CdTiAl2 (P4/mmm)

This crystal was derived from MgTiGa2 (P4/mmm; itself a constructed crystal) by replacing Mg by Cd, then replacing Ga by Al.

r2SCAN: meta-GGA DFT (our DFT code), gave the structure
HSE06: hybrid DFT (our DFT code), relaxed for itself
PBEsol: plane-wave DFT (our DFT code), relaxed for itself
RPA@r2SCAN: random-phase approximation (VASP), at the r2SCAN geometry

Computing times, on virtual CPUs of a shared AMD EPYC server
Method | k-points | One run
r2SCAN (our DFT code) | 10×10×10 | 33 s on 1 CPU
r2SCAN (VASP) | 10×10×10 | not given
PBEsol (our DFT code) | 10×10×10 | 18 s on 1 CPU
mBEEF (VASP) | 10×10×10 | not given
r2SCAN (our DFT code, second run) | 10×10×10 | 19 s on 1 CPU
HSE06 (our DFT code) | 10×10×10 | 56 s on 6 CPUs
RPA@r2SCAN (VASP) | n/a | not given
PBEsol+DMFT (w2dynamics) | 14×14×14 | not given
One run is the wall time to compute the 4-atom cell from scratch, at fixed geometry with those k-points, plus any analysis of its bands, orbitals and charges, which differs between methods. The RPA's time for a cell covers about twenty starts of its program, on the primitive cell and several k-meshes, which count as one run. DMFT's k-points and times are for primitive cells, which can have fewer atoms, and one run covers its bands and all the iterations of its loop.

The RPA's numerical error is about 5 meV per atom in a crystal with a clear gap and 15 in one without, or at times three times that, so it doesn't resolve smaller differences. HSE06 tends to make a metal's bands too wide and its moments too large, so a GGA is often nearer to measurement. The density of states is a broadened average over interpolated bands, and can be 20% or more from the value at the Fermi level itself.

The crystal is tetragonal, P4/mmm (No. 123), with a = 4.108 Å, c = 3.976 Å. Its sites are Cd 1a (0, 0, 0); Ti 1c (1/2, 1/2, 0); Al 2e (0, 1/2, 1/2).

Property | r2SCAN | HSE06 | PBEsol | RPA@r2SCAN
Formation energy (eV/atom) | −0.258 | −0.249 | −0.262 | −0.233
Volume per atom (Å³) | 16.77 | 16.82 | 16.53 | n/a
Bulk modulus (GPa) | 106 | 105 | 106 | n/a
Density of states within 0.4 eV of E_F (states/eV per atom) | 0.35 | 0.28 | 0.39 | n/a
Shear modulus (GPa) | 71 | 70 | 69 | n/a
Debye temperature from elasticity (K) | 471 | 467 | 465 | n/a

It has no band gap in r2SCAN, and the states at the Fermi level are mainly Ti d. It has none in HSE06 either. Dynamical mean-field theory (PBEsol+DMFT in w2dynamics; U = 3.7 eV and J = 0.57 eV on Ti d) describes the paramagnet at 600 K. Such results depend on U and J. The paramagnet is a Fermi liquid. It has a mass enhancement of 1.2 and no large unscreened d moment.

At 0 K, PBEsol finds no imaginary vibration at the zone centre.